Relaxed structures from a DFT study of P on Cu's site at the 1/2⟨110⟩ edge dislocation in Cu (Fm-3m)

They can include metastable forms and reference structures, such as a clean host or a free molecule. Learned potentials proposed many of the starting structures, and made any amorphous part.

The defect in the perfect supercell (Cu287P), relaxed in PBEsol with the first 48 atoms held:
288
Lattice="20.1574 0 0 10.0787 18.5157 0 0 0 8.7284" pbc="T T T"
Cu 5.039 6.172 0
Cu 7.559 6.172 0
Cu 10.079 6.172 0
Cu 12.598 6.172 0
Cu 8.819 2.057 0.727
Cu 16.378 8.229 0.727
Cu 18.898 8.229 0.727
Cu 21.417 8.229 0.727
Cu 18.898 14.401 0.727
Cu 7.559 4.115 1.455
Cu 10.079 4.115 1.455
Cu 17.638 10.287 1.455
Cu 20.157 10.287 1.455
Cu 8.819 0 2.182
Cu 6.299 6.172 2.182
Cu 8.819 6.172 2.182
Cu 11.339 6.172 2.182
Cu 18.898 12.344 2.182
Cu 15.118 8.229 2.91
Cu 17.638 8.229 2.91
Cu 20.157 8.229 2.91
Cu 22.677 8.229 2.91
Cu 8.819 4.115 3.637
Cu 18.898 10.287 3.637
Cu 5.039 6.172 4.364
Cu 7.559 6.172 4.364
Cu 10.079 6.172 4.364
Cu 12.598 6.172 4.364
Cu 8.819 2.057 5.092
Cu 16.378 8.229 5.092
Cu 18.898 8.229 5.092
Cu 21.417 8.229 5.092
Cu 18.898 14.401 5.092
Cu 7.559 4.115 5.819
Cu 10.079 4.115 5.819
Cu 17.638 10.287 5.819
Cu 20.157 10.287 5.819
Cu 8.819 0 6.546
Cu 6.299 6.172 6.546
Cu 8.819 6.172 6.546
Cu 11.339 6.172 6.546
Cu 18.898 12.344 6.546
Cu 15.118 8.229 7.274
Cu 17.638 8.229 7.274
Cu 20.157 8.229 7.274
Cu 22.677 8.229 7.274
Cu 8.819 4.115 8.001
Cu 18.898 10.287 8.001
Cu 2.518 0 0
Cu 5.039 0.001 0
Cu 7.559 0 0
Cu 10.078 -0.001 0.001
Cu 12.596 -0.001 0.001
Cu 15.116 -0.002 0.002
Cu 15.117 6.172 0
Cu 22.677 6.172 0
Cu 7.559 12.344 0.002
Cu 10.081 12.346 -0.001
Cu 20.157 12.344 0
Cu 22.675 12.342 0
Cu 25.192 12.338 0
Cu 27.715 18.513 -0.001
Cu 1.257 2.055 0.724
Cu 3.779 2.057 0.727
Cu 6.299 2.058 0.727
Cu 11.337 2.057 0.73
Cu 13.856 2.055 0.73
Cu 16.377 2.054 0.727
Cu 18.896 2.057 0.727
Cu 6.3 8.229 0.728
Cu 8.819 8.228 0.729
Cu 11.338 8.229 0.728
Cu 13.857 8.23 0.728
Cu 23.937 8.229 0.728
Cu 8.819 14.403 0.725
Cu 11.358 14.388 0.733
Cu 13.865 14.401 0.725
Cu 16.382 14.402 0.726
Cu 21.415 14.399 0.726
Cu 23.93 14.399 0.728
Cu 26.436 14.386 0.735
Cu 2.519 4.113 1.453
Cu 5.04 4.115 1.455
Cu 12.598 4.114 1.455
Cu 15.118 4.112 1.455
Cu 17.637 4.115 1.454
Cu 20.156 4.115 1.454
Cu 7.559 10.286 1.456
Cu 10.078 10.287 1.455
Cu 12.598 10.287 1.455
Cu 15.119 10.286 1.454
Cu 22.676 10.285 1.455
Cu 25.196 10.285 1.454
Cu 10.076 16.46 1.452
Cu 12.597 16.459 1.454
Cu 15.118 16.46 1.454
Cu 17.639 16.459 1.454
Cu 20.157 16.458 1.454
Cu 22.676 16.457 1.455
Cu 25.197 16.457 1.456
Cu 27.715 16.459 1.453
Cu 1.257 0 2.18
Cu 3.782 0.001 2.182
Cu 6.3 0.001 2.182
Cu 11.336 0 2.184
Cu 13.852 -0.001 2.184
Cu 16.377 -0.001 2.183
Cu 18.896 0.015 2.199
Cu 3.778 6.171 2.181
Cu 13.858 6.171 2.182
Cu 16.378 6.172 2.181
Cu 18.897 6.173 2.181
Cu 21.416 6.172 2.181
Cu 8.819 12.347 2.182
Cu 11.341 12.341 2.184
Cu 13.86 12.344 2.18
Cu 16.379 12.344 2.181
Cu 21.417 12.343 2.181
Cu 23.935 12.342 2.182
Cu 26.454 12.338 2.184
Cu 2.52 2.057 2.909
Cu 5.04 2.058 2.909
Cu 7.558 2.058 2.909
Cu 10.076 2.057 2.911
Cu 12.595 2.058 2.912
Cu 15.115 2.057 2.911
Cu 17.634 2.061 2.91
Cu 20.158 2.061 2.911
Cu 5.039 8.229 2.909
Cu 7.56 8.229 2.91
Cu 10.078 8.229 2.91
Cu 12.598 8.229 2.91
Cu 10.082 14.402 2.904
Cu 12.604 14.401 2.912
Cu 15.122 14.402 2.907
Cu 17.64 14.402 2.909
Cu 20.158 14.401 2.909
Cu 22.675 14.4 2.909
Cu 25.192 14.399 2.915
Cu 27.713 14.4 2.903
Cu 3.78 4.115 3.637
Cu 6.3 4.115 3.637
Cu 11.338 4.115 3.638
Cu 13.857 4.114 3.637
Cu 16.377 4.117 3.636
Cu 18.897 4.114 3.636
Cu 21.418 4.117 3.636
Cu 6.298 10.284 3.637
Cu 8.82 10.287 3.638
Cu 11.34 10.284 3.637
Cu 13.859 10.287 3.636
Cu 16.379 10.286 3.636
Cu 21.416 10.286 3.637
Cu 23.936 10.286 3.637
Cu 11.337 16.459 3.636
Cu 13.86 16.46 3.636
Cu 16.38 16.459 3.636
Cu 18.898 16.458 3.637
Cu 21.416 16.457 3.637
Cu 23.935 16.457 3.637
Cu 26.458 16.457 3.637
Cu 28.976 16.458 3.636
Cu 0.003 0.001 4.369
Cu 2.525 0.002 4.358
Cu 5.041 0.002 4.364
Cu 7.559 0 4.364
Cu 10.077 -0.001 4.364
Cu 12.594 -0.001 4.366
Cu 15.112 0 4.361
Cu 17.634 -0.001 4.369
Cu 15.118 6.172 4.364
Cu 17.638 6.172 4.363
Cu 20.157 6.172 4.363
Cu 22.677 6.172 4.364
Cu 7.559 12.34 4.362
Cu 10.082 12.34 4.363
Cu 12.602 12.345 4.363
Cu 15.121 12.343 4.362
Cu 17.64 12.344 4.363
Cu 20.159 12.344 4.364
Cu 22.677 12.343 4.364
Cu 25.196 12.344 4.365
Cu 1.262 2.063 5.089
Cu 3.781 2.058 5.091
Cu 6.3 2.058 5.092
Cu 11.337 2.057 5.093
Cu 13.857 2.057 5.094
Cu 16.376 2.06 5.09
Cu 18.897 2.054 5.091
Cu 6.3 8.229 5.092
Cu 8.82 8.228 5.092
Cu 11.339 8.229 5.092
Cu 13.858 8.23 5.092
Cu 23.938 8.229 5.092
Cu 8.821 14.386 5.073
Cu 11.34 14.402 5.09
Cu 13.864 14.402 5.089
Cu 16.381 14.402 5.089
Cu 21.417 14.4 5.092
Cu 23.934 14.4 5.091
Cu 26.459 14.401 5.093
Cu 2.521 4.116 5.819
Cu 5.04 4.115 5.819
Cu 12.598 4.115 5.82
Cu 15.118 4.115 5.819
Cu 17.639 4.114 5.818
Cu 20.157 4.115 5.818
Cu 7.56 10.286 5.82
Cu 10.079 10.286 5.82
Cu 12.598 10.289 5.819
Cu 15.119 10.287 5.818
Cu 22.677 10.286 5.819
Cu 25.198 10.288 5.82
Cu 10.079 16.458 5.819
Cu 12.598 16.46 5.817
Cu 15.118 16.459 5.818
Cu 17.638 16.459 5.819
Cu 20.157 16.458 5.819
Cu 22.677 16.457 5.819
Cu 25.198 16.458 5.818
Cu 27.719 16.456 5.821
Cu 1.28 0.015 6.538
Cu 3.786 0.002 6.545
Cu 6.301 0.002 6.547
Cu 11.335 -0.001 6.547
Cu 13.851 0 6.548
Cu 16.358 0.013 6.539
Cu 3.779 6.171 6.546
Cu 13.859 6.171 6.546
Cu 16.379 6.172 6.545
Cu 18.898 6.173 6.545
Cu 21.417 6.172 6.545
Cu 8.821 12.344 6.546
Cu 11.34 12.347 6.546
Cu 13.861 12.346 6.543
Cu 16.38 12.345 6.544
Cu 21.417 12.343 6.547
Cu 23.937 12.344 6.546
Cu 26.459 12.346 6.549
Cu 28.976 18.513 6.548
Cu 2.524 2.063 7.273
Cu 5.041 2.059 7.274
Cu 7.56 2.058 7.274
Cu 10.078 2.057 7.275
Cu 12.596 2.057 7.277
Cu 15.113 2.06 7.277
Cu 17.635 2.055 7.274
Cu 20.157 2.057 7.271
Cu 5.039 8.229 7.274
Cu 7.559 8.228 7.274
Cu 10.079 8.229 7.275
Cu 12.599 8.23 7.274
Cu 10.08 14.404 7.273
Cu 12.6 14.403 7.271
Cu 15.12 14.402 7.272
Cu 17.638 14.402 7.272
Cu 20.157 14.401 7.274
Cu 22.678 14.4 7.273
Cu 25.198 14.4 7.273
Cu 27.719 14.403 7.275
Cu 3.781 4.116 8.002
Cu 6.3 4.115 8.001
Cu 11.338 4.114 8.002
Cu 13.856 4.115 8.002
Cu 16.378 4.115 8
Cu 18.897 4.116 7.999
Cu 21.417 4.115 8
Cu 6.3 10.285 8.002
Cu 8.819 10.285 8.002
Cu 11.339 10.286 8.002
Cu 13.86 10.286 8
Cu 16.379 10.287 8
Cu 21.416 10.287 8.001
Cu 23.935 10.285 8.001
Cu 11.336 16.46 8
Cu 13.854 16.46 8
Cu 16.376 16.46 8.001
Cu 18.898 16.458 8.001
Cu 21.419 16.457 8
Cu 23.941 16.457 8.001
Cu 26.458 16.457 8.001
P 28.976 16.458 8.001
Cu -0.003 -0.002 8.726
Cu 17.637 6.172 8.727
Cu 20.157 6.173 8.728
Cu 12.604 12.341 8.725
Cu 15.121 12.344 8.725
Cu 17.639 12.344 8.727
